Relaxed structures from a DFT study of S substituting for Si at the coincidence interface of C54 TiSi2(001) with Ti-terminated TiN(111)

They can include metastable forms and reference structures, such as a clean host or a free molecule. Learned potentials proposed many of the starting structures, and made any amorphous part.

A periodic cell (N57SSi83Ti118), relaxed in r2SCAN with the first 59 atoms held:
259
Lattice="11.873 4.1324 0 2.3153 12.3972 0 -0.4881 -0.3071 22.7451" pbc="T T T"
N 1.489 0.721 18.71
N 5.993 2.881 18.668
N 3.136 3.07 18.7
N 7.623 5.269 18.695
N 4.684 5.479 18.718
N 9.222 7.666 18.739
N 3.45 8.088 18.72
N 10.833 10.036 18.676
N 7.937 10.29 18.726
N 2.166 10.709 18.737
N 12.441 12.46 18.709
N 9.554 12.662 18.678
N 6.671 12.865 18.701
N 11.152 15.067 18.676
N 10.489 5.062 18.759
N 1.853 5.725 18.753
N 12.097 7.457 18.769
N 6.315 7.886 18.763
N 5.061 10.464 18.775
Ti 6.109 4.567 19.762
Ti 10.93 11.698 19.77
Ti 0.026 -0.016 19.913
Ti 4.564 2.109 19.883
Ti 1.655 2.391 19.912
Ti 8.968 4.285 19.94
Ti 7.717 6.919 19.888
Ti 4.81 7.104 19.927
Ti 12.232 9.164 19.925
Ti 9.324 9.356 19.869
Ti 3.497 9.743 19.923
Ti 8.077 11.992 19.931
Ti 5.141 12.143 19.874
Ti 12.467 14.15 19.894
Ti 9.672 14.332 19.906
Ti 3.227 4.673 19.955
Ti 10.572 6.721 20.025
Ti 1.941 7.447 19.95
Ti 6.492 9.552 20.028
Si 1.203 1.204 22.134
Si 3.486 2.709 22.093
Si 8.522 5.519 22.101
Si 6.182 6.657 22.086
Si 1.659 9.376 22.079
Si 10.833 9.557 22.088
Si 8.543 10.79 22.101
Si 3.856 11.013 22.117
Si 8.488 13.602 22.071
Si 10.798 15.091 22.109
Si 3.765 5.577 22.229
Si 1.316 6.602 22.236
Ti 6.071 3.892 22.257
Ti 1.279 3.96 22.319
Ti 10.782 3.991 22.339
Ti 3.899 8.213 22.34
Ti 8.494 8.15 22.325
Ti 6.212 12.269 22.303
Ti 10.915 12.4 22.256
Si 10.831 6.714 22.496
Si 6.184 9.599 22.482
Ti 5.447 2.302 1.52
Ti 12.582 14.696 1.529
Si 3.108 3.713 1.626
Si 7.888 3.705 1.585
Si 5.392 5.044 1.605
Ti 7.83 6.428 1.619
Si 3.06 9.154 1.633
Ti 10.207 10.56 1.594
Si 3.089 11.945 1.618
Si 7.871 11.919 1.642
Si 12.631 11.954 1.595
Si 5.374 13.321 1.6
Si 10.136 13.314 1.571
Ti 0.734 2.284 1.726
Si 10.158 5.081 1.688
Ti 3.076 6.428 1.681
Si 5.508 7.816 1.697
Si 10.203 7.824 1.722
Si 7.832 9.163 1.715
Si 12.524 9.169 1.692
Ti 5.419 10.592 1.7
Si 5.529 3.69 3.73
Si 10.237 12 3.699
Si 7.764 13.338 3.719
Si 12.524 13.339 3.733
Ti 10.184 14.713 3.746
Si 0.701 0.888 3.814
Ti 3.092 2.32 3.769
Si 0.754 3.716 3.825
Si 10.274 3.696 3.756
Si 3.071 5.038 3.788
Si 7.81 5.031 3.784
Ti 5.482 6.415 3.789
Ti 10.223 6.436 3.834
Si 3.129 7.835 3.775
Si 7.886 7.81 3.811
Si 5.441 9.184 3.796
Si 10.194 9.201 3.792
Ti 3.072 10.577 3.771
Ti 7.839 10.585 3.793
Ti 12.598 10.599 3.778
Si 5.479 12.002 3.794
Si 11.347 11.366 5.808
Ti 9.038 12.692 5.84
Si 4.378 1.7 5.859
Si 6.661 3.032 5.907
Ti 4.326 4.415 5.909
Ti 9.075 4.411 5.932
Si 2.014 5.821 5.893
Si 6.742 5.788 5.942
Si 11.499 5.778 5.935
Si 4.266 7.151 5.885
Ti 6.665 8.515 5.918
Ti 1.9 8.564 5.872
Si 4.308 9.949 5.89
Si 9.065 9.926 5.876
Si 6.62 11.279 5.894
Ti 4.283 12.695 5.941
Si 11.45 14.105 5.906
Si 13.736 15.453 5.912
Si 1.906 3.019 5.954
Si 9.009 7.139 5.97
Ti 11.425 8.591 5.959
Si 8.973 11.332 7.946
Si 4.355 5.817 8.04
Si 11.364 7.061 8.005
Si 1.977 7.238 7.988
Ti 4.358 8.566 7.986
Si 6.745 9.927 8.011
Si 1.923 9.973 7.987
S 11.514 9.965 8.005
Ti 11.438 12.631 8.049
Ti 6.648 12.711 7.973
Si 9.125 14.051 7.989
Si 1.991 1.673 8.141
Si 4.305 3.058 8.056
Ti 6.689 4.41 8.14
Ti 11.48 4.422 8.144
Ti 1.859 4.472 8.071
Si 9.101 5.795 8.114
Si 6.672 7.169 8.107
Ti 9.148 8.598 8.097
Si 4.28 11.285 8.058
Si 11.357 15.409 8.09
Si 7.93 12.055 9.931
Si 3.151 9.38 9.991
Ti 10.341 10.533 10.022
Ti 5.637 2.348 10.092
Ti 0.611 2.575 10.142
Ti 3.232 6.763 10.069
Ti 5.605 10.692 10.1
Ti 7.832 6.346 10.185
Ti 12.726 14.929 10.15
Si 3.178 3.389 10.299
Si 7.922 3.641 10.312
Si 5.273 5.222 10.315
Si 5.584 8.077 10.258
Si 7.917 9.381 10.344
Si 3.391 12.005 10.347
Si 10.266 13.2 10.315
Si 5.739 13.302 10.345
Si 10.259 5.18 10.368
Si 10.021 7.904 10.404
Si 12.622 12.226 10.368
Si 1.436 5.094 10.489
Ti 3.566 9.802 12.429
Ti 8.06 11.909 12.398
Ti 4.445 2.14 12.521
Ti 9.013 4.321 12.522
Ti 6.192 4.5 12.544
Ti 3.245 4.773 12.496
Ti 10.577 6.67 12.533
Ti 4.862 7.059 12.483
Ti 1.94 7.308 12.497
Ti 6.431 9.485 12.507
Ti 10.944 11.713 12.542
Ti 5.133 12.129 12.538
Ti 9.688 14.366 12.485
Ti -0.081 0.007 12.55
Ti 1.633 2.368 12.562
Ti 12.11 9.043 12.576
Ti 9.323 9.303 12.585
Ti 12.543 14.046 12.616
Ti 7.727 6.943 12.685
N 2.98 1.401 13.733
N 0.114 1.64 13.744
N 7.515 3.584 13.746
N 4.613 3.807 13.685
N 1.719 4.032 13.707
N 6.216 6.181 13.734
N 3.337 6.414 13.716
N 4.93 8.782 13.675
N 2.094 9.007 13.668
N 12.324 10.741 13.697
N 9.428 10.989 13.697
N 6.556 11.189 13.675
N 3.648 11.422 13.719
N 11.035 13.373 13.726
N 8.172 13.585 13.67
N 12.672 15.749 13.748
N 9.102 5.981 13.769
N 10.677 8.338 13.771
N 7.821 8.61 13.762
Ti 1.486 0.68 14.949
Ti 5.977 2.86 14.912
Ti 3.101 3.085 14.944
Ti 4.724 5.469 14.931
Ti 1.828 5.68 14.941
Ti 3.441 8.082 14.911
Ti 10.829 10.048 14.943
Ti 7.927 10.261 14.936
Ti 5.053 10.462 14.913
Ti 2.191 10.682 14.943
Ti 12.446 12.415 14.937
Ti 9.554 12.651 14.907
Ti 6.677 12.858 14.908
Ti 10.473 5.038 14.966
Ti 7.596 5.252 14.967
Ti 12.092 7.429 14.963
Ti 9.213 7.665 14.997
Ti 6.319 7.867 14.966
Ti 11.174 15.039 14.95
N -0.011 -0.032 16.232
N 4.482 2.134 16.194
N 1.604 2.363 16.227
N 8.991 4.322 16.229
N 6.092 4.535 16.205
N 3.211 4.754 16.212
N 10.602 6.706 16.246
N 7.71 6.931 16.244
N 4.821 7.147 16.219
N 1.956 7.364 16.212
N 12.211 9.105 16.226
N 9.318 9.322 16.232
N 6.436 9.537 16.228
N 3.57 9.748 16.216
N 10.936 11.714 16.204
N 8.049 11.932 16.203
N 5.182 12.137 16.21
N 12.565 14.104 16.216
N 9.67 14.316 16.197
Ti 2.983 1.422 17.488
Ti 0.113 1.652 17.53
Ti 7.489 3.601 17.464
Ti 4.591 3.821 17.468
Ti 1.723 4.041 17.521
Ti 9.102 5.991 17.524
Ti 6.203 6.215 17.489
Ti 3.338 6.42 17.502
Ti 10.722 8.382 17.515
Ti 7.812 8.598 17.531
Ti 4.948 8.825 17.525
Ti 2.057 9.036 17.493
Ti 12.334 10.777 17.48
Ti 9.434 10.981 17.463
Ti 6.557 11.201 17.508
Ti 3.681 11.426 17.495
Ti 11.06 13.388 17.469
Ti 8.182 13.6 17.47
Ti 12.685 15.782 17.516

A slab (N57SSi83Ti118, net moment 9.6 μB), relaxed in r2SCAN with the first 59 atoms held:
259
Lattice="11.873 4.1324 0 2.3153 12.3972 0 0 0 33.44" pbc="T T F"
N 5.993 2.881 12.629
N 10.833 10.036 12.637
N 9.554 12.662 12.638
N 11.152 15.067 12.637
N 1.489 0.721 12.671
N 3.136 3.07 12.661
N 10.489 5.062 12.72
N 7.623 5.269 12.656
N 4.684 5.479 12.679
N 1.853 5.725 12.714
N 12.097 7.457 12.729
N 9.222 7.666 12.7
N 6.315 7.886 12.724
N 3.45 8.088 12.681
N 7.937 10.29 12.687
N 5.061 10.464 12.736
N 2.166 10.709 12.698
N 12.441 12.46 12.67
N 6.671 12.865 12.661
Ti 6.109 4.567 13.722
Ti 10.93 11.698 13.731
Ti 4.564 2.109 13.843
Ti 7.717 6.919 13.849
Ti 9.324 9.356 13.83
Ti 5.141 12.143 13.834
Ti 1.655 2.391 13.873
Ti 8.968 4.285 13.901
Ti 3.227 4.673 13.916
Ti 4.81 7.104 13.888
Ti 1.941 7.447 13.91
Ti 12.232 9.164 13.885
Ti 3.497 9.743 13.884
Ti 8.077 11.992 13.892
Ti 2.341 12.381 13.874
Ti 12.467 14.15 13.855
Ti 9.672 14.332 13.866
Ti 10.572 6.721 13.986
Ti 6.492 9.552 13.988
Si 6.182 6.657 16.047
Si 10.833 9.557 16.049
Si 13.532 13.508 16.039
Si 8.488 13.602 16.032
Si 1.203 1.204 16.094
Si 3.486 2.709 16.054
Si 8.522 5.519 16.061
Si 8.543 10.79 16.062
Si 3.856 11.013 16.078
Si 10.798 15.091 16.07
Ti 6.071 3.892 16.218
Si 3.765 5.577 16.19
Si 1.316 6.602 16.196
Ti 10.915 12.4 16.217
Ti 1.279 3.96 16.28
Ti 10.782 3.991 16.3
Ti 3.899 8.213 16.301
Ti 8.494 8.15 16.286
Ti 6.212 12.269 16.264
Si 6.184 9.599 16.443
Si 10.831 6.714 16.457
S 1.717 4.037 4.726
Ti 4.502 2.145 6.508
Ti 1.609 2.383 6.488
Ti 8.988 4.329 6.504
Ti 6.102 4.549 6.506
Ti 3.212 4.763 6.484
Ti 10.588 6.715 6.517
Ti 7.715 6.94 6.512
Ti 4.837 7.16 6.515
Ti 1.959 7.395 6.513
Ti 12.224 9.108 6.487
Ti 9.337 9.325 6.513
Ti 6.455 9.549 6.511
Ti 3.578 9.777 6.516
Ti 10.954 11.721 6.506
Ti 8.074 11.932 6.507
Ti 5.19 12.161 6.515
Ti 2.312 12.384 6.514
Ti 12.567 14.124 6.503
Ti 9.692 14.335 6.496
N 2.995 1.43 7.666
N 7.486 3.607 7.662
N 4.603 3.817 7.66
N 1.723 4.042 7.71
N 11.977 5.784 7.673
N 9.102 5.998 7.672
N 6.217 6.216 7.673
N 3.333 6.441 7.667
N 10.714 8.38 7.671
N 7.834 8.603 7.674
N 4.955 8.824 7.676
N 2.078 9.047 7.671
N 12.338 10.786 7.667
N 9.451 10.993 7.669
N 6.57 11.213 7.671
N 3.692 11.437 7.68
N 11.067 13.392 7.662
N 8.185 13.605 7.661
N 12.686 15.788 7.67
Ti 1.489 0.71 8.899
Ti 5.986 2.878 8.882
Ti 3.112 3.09 8.899
Ti 10.483 5.056 8.908
Ti 7.601 5.275 8.894
Ti 4.712 5.488 8.887
Ti 1.842 5.719 8.907
Ti 12.088 7.442 8.911
Ti 9.214 7.664 8.906
Ti 6.333 7.882 8.912
Ti 3.456 8.103 8.908
Ti 10.837 10.051 8.89
Ti 7.948 10.268 8.905
Ti 5.07 10.489 8.911
Ti 2.189 10.713 8.904
Ti 12.448 12.452 8.889
Ti 9.566 12.664 8.886
Ti 6.684 12.877 8.894
Ti 11.183 15.062 8.895
N 4.487 2.149 10.165
N 1.604 2.376 10.186
N 8.988 4.336 10.174
N 6.099 4.553 10.159
N 3.214 4.766 10.176
N 10.602 6.719 10.19
N 7.721 6.94 10.187
N 4.83 7.16 10.184
N 1.955 7.38 10.179
N 12.217 9.11 10.183
N 9.331 9.32 10.182
N 6.448 9.542 10.195
N 3.571 9.767 10.192
N 10.947 11.72 10.165
N 8.059 11.935 10.172
N 5.184 12.153 10.182
N 12.565 14.126 10.174
N 9.679 14.332 10.157
N 14.18 16.515 10.189
Ti 7.493 3.608 11.426
Ti 4.593 3.827 11.432
Ti 6.207 6.224 11.443
Ti 12.335 10.777 11.443
Ti 9.438 10.984 11.43
Ti 11.063 13.397 11.429
Ti 8.186 13.605 11.437
Ti 2.983 1.427 11.451
Ti 1.724 4.044 11.48
Ti 11.986 5.787 11.489
Ti 9.107 5.997 11.474
Ti 3.338 6.426 11.472
Ti 10.722 8.379 11.472
Ti 7.819 8.599 11.485
Ti 4.952 8.829 11.499
Ti 2.057 9.043 11.457
Ti 6.564 11.204 11.479
Ti 3.681 11.436 11.461
Ti 12.684 15.79 11.474
Ti 4.93 1.939 18.234
Ti 12.067 14.338 18.24
Si 7.366 3.34 18.288
Si 2.591 3.355 18.34
Si 4.875 4.688 18.304
Ti 7.313 6.076 18.314
Si 2.538 8.794 18.341
Ti 9.694 10.209 18.315
Si 2.577 11.59 18.329
Si 12.12 11.6 18.313
Si 9.619 12.94 18.293
Si 4.855 12.962 18.306
Si 9.642 4.723 18.382
Ti 2.561 6.075 18.392
Ti 12.091 6.055 18.425
Si 4.997 7.461 18.4
Si 9.687 7.474 18.431
Si 7.317 8.816 18.422
Si 12.011 8.817 18.398
Ti 4.9 10.23 18.408
Si 7.357 11.559 18.362
Si 4.987 3.319 20.426
Si 7.274 4.665 20.449
Si 7.244 12.96 20.444
Ti 9.662 14.337 20.438
Si 12.07 15.715 20.448
Si 0.164 0.522 20.516
Ti 2.572 1.942 20.485
Si 2.528 4.682 20.503
Ti 4.928 6.056 20.486
Ti 9.691 6.067 20.526
Si 7.334 7.445 20.501
Si 2.59 7.471 20.508
Si 12.093 7.477 20.514
Si 4.9 8.808 20.506
Si 9.656 8.843 20.512
Ti 2.554 10.203 20.487
Ti 7.308 10.218 20.521
Ti 12.06 10.23 20.501
Si 4.959 11.629 20.506
Si 9.733 11.619 20.469
Si 12.006 12.959 20.451
Si 6.118 2.611 22.549
Si 1.362 2.633 22.638
Ti 3.776 4.004 22.6
Ti 8.513 4.006 22.577
Si 1.408 5.386 22.631
Si 6.169 5.403 22.568
Si 10.934 5.401 22.638
Si 3.711 6.748 22.632
Si 8.479 6.773 22.627
Ti 6.123 8.145 22.618
Ti 10.877 8.144 22.626
Si 3.763 9.514 22.627
Si 8.526 9.525 22.631
Si 6.063 10.891 22.624
Si 10.825 10.868 22.65
Ti 3.722 12.271 22.624
Ti 8.473 12.266 22.592
Ti 13.22 12.269 22.625
Si 6.125 13.65 22.605
Si 10.879 13.661 22.596
Si 13.184 15.027 22.599
Si 1.409 1.264 24.742
Si 3.723 2.631 24.738
Ti 6.131 4.003 24.673
Si 8.513 5.398 24.705
Si 6.119 6.734 24.719
Si 6.146 9.529 24.744
Si 3.705 10.879 24.745
Si 8.523 10.875 24.739
Si 8.484 13.676 24.703
Si 13.246 13.693 24.721
Si 10.783 15.044 24.722
Ti 1.376 4.014 24.809
Ti 10.889 4.004 24.781
Si 3.799 5.373 24.757
Si 1.347 6.731 24.788
Si 10.857 6.777 24.79
Ti 3.735 8.141 24.811
Ti 8.496 8.134 24.794
Si 10.927 9.507 24.778
Ti 6.118 12.265 24.795
Ti 10.875 12.306 24.8
Ti 4.929 1.908 26.848
Si 9.583 4.827 26.806
Si 5.069 7.359 26.845
Si 4.797 13.009 26.843
Si 9.532 13.092 26.838
Ti 11.99 14.396 26.822
Si 2.689 3.323 26.857
Si 7.297 3.364 26.855
Si 5 4.611 26.869
Ti 12.088 6.032 26.867
Ti 2.662 6.117 26.871
Ti 7.328 6.071 26.857
Si 9.918 7.526 26.895
Si 7.16 8.844 26.862
Si 2.304 8.887 26.86
Ti 4.929 10.211 26.859
Ti 9.773 10.199 26.86
Si 12.177 11.418 26.908
Si 7.5 11.493 26.875
Si 2.674 11.55 26.872

A slab (N57SSi83Ti118, net moment 9.8 μB), relaxed in r2SCAN with the first 59 atoms held:
259
Lattice="11.873 4.1324 0 2.3153 12.3972 0 0 0 33.44" pbc="T T F"
N 5.993 2.881 12.629
N 10.833 10.036 12.637
N 9.554 12.662 12.638
N 11.152 15.067 12.637
N 1.489 0.721 12.671
N 3.136 3.07 12.661
N 10.489 5.062 12.72
N 7.623 5.269 12.656
N 4.684 5.479 12.679
N 1.853 5.725 12.714
N 12.097 7.457 12.729
N 9.222 7.666 12.7
N 6.315 7.886 12.724
N 3.45 8.088 12.681
N 7.937 10.29 12.687
N 5.061 10.464 12.736
N 2.166 10.709 12.698
N 12.441 12.46 12.67
N 6.671 12.865 12.661
Ti 6.109 4.567 13.722
Ti 10.93 11.698 13.731
Ti 4.564 2.109 13.843
Ti 7.717 6.919 13.849
Ti 9.324 9.356 13.83
Ti 5.141 12.143 13.834
Ti 1.655 2.391 13.873
Ti 8.968 4.285 13.901
Ti 3.227 4.673 13.916
Ti 4.81 7.104 13.888
Ti 1.941 7.447 13.91
Ti 12.232 9.164 13.885
Ti 3.497 9.743 13.884
Ti 8.077 11.992 13.892
Ti 2.341 12.381 13.874
Ti 12.467 14.15 13.855
Ti 9.672 14.332 13.866
Ti 10.572 6.721 13.986
Ti 6.492 9.552 13.988
Si 6.182 6.657 16.047
Si 10.833 9.557 16.049
Si 13.532 13.508 16.039
Si 8.488 13.602 16.032
Si 1.203 1.204 16.094
Si 3.486 2.709 16.054
Si 8.522 5.519 16.061
Si 8.543 10.79 16.062
Si 3.856 11.013 16.078
Si 10.798 15.091 16.07
Ti 6.071 3.892 16.218
Si 3.765 5.577 16.19
Si 1.316 6.602 16.196
Ti 10.915 12.4 16.217
Ti 1.279 3.96 16.28
Ti 10.782 3.991 16.3
Ti 3.899 8.213 16.301
Ti 8.494 8.15 16.286
Ti 6.212 12.269 16.264
Si 6.184 9.599 16.443
Si 10.831 6.714 16.457
Ti 4.488 2.155 6.504
Ti 1.608 2.373 6.51
Ti 8.991 4.333 6.506
Ti 6.106 4.551 6.503
Ti 3.222 4.767 6.507
Ti 10.603 6.722 6.513
Ti 7.722 6.941 6.51
Ti 4.84 7.161 6.512
Ti 1.958 7.377 6.51
Ti 12.215 9.114 6.511
Ti 9.335 9.328 6.511
Ti 6.455 9.548 6.514
Ti 3.575 9.77 6.515
Ti 10.95 11.723 6.502
Ti 8.069 11.939 6.505
Ti 5.189 12.158 6.512
Ti 2.312 12.38 6.511
Ti 12.569 14.12 6.505
Ti 9.687 14.336 6.499
N 2.988 1.429 7.669
N 7.487 3.607 7.662
N 4.602 3.824 7.662
N 1.723 4.041 7.671
N 11.983 5.781 7.675
N 9.105 5.998 7.674
N 6.219 6.217 7.67
N 3.337 6.436 7.67
N 10.717 8.386 7.674
N 7.835 8.604 7.674
N 4.955 8.823 7.676
N 2.077 9.044 7.672
N 12.332 10.782 7.669
N 9.449 10.995 7.667
N 6.569 11.213 7.671
N 3.691 11.435 7.677
N 11.066 13.393 7.661
N 8.183 13.608 7.662
N 12.685 15.787 7.67
Ti 1.488 0.704 8.904
Ti 5.984 2.88 8.884
Ti 3.102 3.097 8.897
Ti 10.485 5.057 8.91
Ti 7.602 5.276 8.893
Ti 4.717 5.49 8.892
Ti 1.841 5.707 8.904
Ti 12.099 7.447 8.909
Ti 9.216 7.665 8.908
Ti 6.334 7.882 8.91
Ti 3.455 8.1 8.91
Ti 10.832 10.054 8.895
Ti 7.947 10.27 8.903
Ti 5.069 10.488 8.909
Ti 2.19 10.711 8.903
Ti 12.447 12.45 8.89
Ti 9.564 12.664 8.885
Ti 6.682 12.879 8.895
Ti 11.183 15.062 8.893
N 4.486 2.15 10.164
N 1.604 2.374 10.187
N 8.989 4.336 10.173
N 6.1 4.553 10.16
N 3.214 4.766 10.177
N 10.604 6.72 10.19
N 7.723 6.94 10.186
N 4.831 7.161 10.185
N 1.955 7.378 10.178
N 12.216 9.111 10.184
N 9.33 9.321 10.183
N 6.448 9.542 10.194
N 3.571 9.765 10.191
N 10.947 11.72 10.165
N 8.058 11.936 10.171
N 5.184 12.152 10.183
N 12.565 14.125 10.172
N 9.678 14.332 10.156
N 14.18 16.515 10.19
Ti 7.493 3.609 11.425
Ti 4.593 3.826 11.432
Ti 6.208 6.224 11.443
Ti 12.336 10.777 11.444
Ti 9.438 10.984 11.431
Ti 11.062 13.396 11.428
Ti 8.186 13.605 11.437
Ti 2.983 1.427 11.451
Ti 1.724 4.044 11.482
Ti 11.985 5.787 11.489
Ti 9.107 5.996 11.475
Ti 3.337 6.426 11.472
Ti 10.722 8.378 11.472
Ti 7.82 8.6 11.484
Ti 4.952 8.828 11.498
Ti 2.057 9.044 11.457
Ti 6.563 11.204 11.478
Ti 3.681 11.436 11.461
Ti 12.684 15.79 11.473
Ti 4.931 1.939 18.239
Ti 12.07 14.345 18.239
Si 7.369 3.348 18.294
Si 2.592 3.353 18.337
Si 4.874 4.687 18.311
Ti 7.311 6.074 18.318
Si 2.542 8.797 18.339
Ti 9.694 10.207 18.314
Si 2.581 11.592 18.326
Si 12.119 11.604 18.304
Si 9.622 12.949 18.288
Si 4.856 12.959 18.311
Si 9.64 4.725 18.388
Ti 2.557 6.074 18.388
Ti 12.093 6.054 18.425
Si 4.993 7.458 18.405
Si 9.687 7.468 18.434
Si 7.314 8.811 18.423
Si 12.009 8.812 18.389
Ti 4.903 10.232 18.407
Si 7.356 11.558 18.363
Si 4.998 3.32 20.439
Si 7.252 12.955 20.45
Si 12.007 12.966 20.434
Ti 9.658 14.345 20.439
Si 0.166 0.524 20.523
Ti 2.578 1.944 20.481
Si 2.532 4.681 20.495
Si 7.272 4.667 20.474
Ti 4.942 6.052 20.5
Ti 9.691 6.064 20.543
Si 7.346 7.443 20.51
Si 2.59 7.471 20.493
Si 12.093 7.475 20.511
Si 4.906 8.812 20.499
Si 9.655 8.839 20.513
Ti 2.549 10.21 20.484
Ti 7.309 10.216 20.519
Ti 12.064 10.229 20.477
Si 4.963 11.632 20.505
Si 9.722 11.626 20.456
Si 12.071 15.717 20.459
Si 1.359 2.621 22.617
Si 6.126 2.623 22.597
Ti 3.77 4.002 22.596
Ti 8.53 4.021 22.599
Si 1.404 5.399 22.61
Si 6.176 5.4 22.639
Si 3.712 6.755 22.603
Ti 6.116 8.131 22.608
Ti 10.868 8.135 22.63
Si 3.765 9.528 22.605
Si 8.514 9.514 22.643
Si 6.071 10.874 22.641
Si 10.823 10.876 22.578
Ti 3.733 12.27 22.634
Ti 8.482 12.268 22.608
Ti 13.224 12.283 22.6
Si 6.138 13.656 22.593
Si 10.887 13.677 22.557
Si 13.2 15.039 22.627
Si 10.94 5.383 22.655
Si 8.465 6.761 22.658
Si 3.769 2.617 24.717
Si 3.73 5.401 24.716
Si 1.303 6.774 24.742
Ti 3.731 8.139 24.743
Si 6.19 9.531 24.719
Si 10.876 9.553 24.738
Si 3.823 10.852 24.75
Ti 10.865 12.289 24.687
Si 8.558 13.675 24.725
Si 13.293 13.654 24.737
Si 10.849 15.012 24.71
Si 1.444 1.259 24.754
Ti 1.373 4.011 24.775
Ti 6.133 3.999 24.79
Si 8.5 5.387 24.761
Si 6.084 6.804 24.795
Si 10.835 6.778 24.773
Ti 8.469 8.141 24.816
Si 8.448 10.863 24.794
Ti 6.146 12.316 24.779
Ti 10.944 3.998 24.854
Ti 5.037 1.976 26.83
Si 2.707 3.213 26.847
Si 7.531 3.271 26.846
Si 4.747 4.749 26.849
Ti 12.052 6.014 26.843
Si 11.892 8.784 26.837
Si 9.535 4.798 26.875
Ti 2.426 5.986 26.857
Ti 7.255 6.118 26.89
Si 4.738 7.24 26.86
Si 9.773 7.423 26.888
Si 2.405 8.706 26.874
Ti 5.134 10.08 26.869
Ti 9.73 10.264 26.898
Si 2.833 11.358 26.904
Si 7.433 11.563 26.903
Si 11.98 11.681 26.888
Si 4.805 12.987 26.882
Si 9.685 12.958 26.863
Ti 12.11 14.39 26.852
S 6.064 8.124 28.256
